Relaxed crystal structures

SnVO(PO4) (P-1), relaxed in r2SCAN+U:
{"group": "P-1", "cell": {"a": 5.267, "b": 6.579, "c": 6.87, "alpha": 112.88, "beta": 107.63, "gamma": 95.56}, "sites": [["Sn", "2i", 0.0995, 0.2778, 0.0305], ["V", "2i", 0.3411, 0.8646, 0.7407], ["P", "2i", 0.325, 0.3074, 0.6037], ["O", "2i", 0.0695, 0.2628, 0.3956], ["O", "2i", 0.2639, 0.1661, 0.726], ["O", "2i", 0.2779, 1.0028, 0.0379], ["O", "2i", 0.4075, 0.5637, 0.7708], ["O", "2i", 0.4352, 0.7572, 0.4696]]}
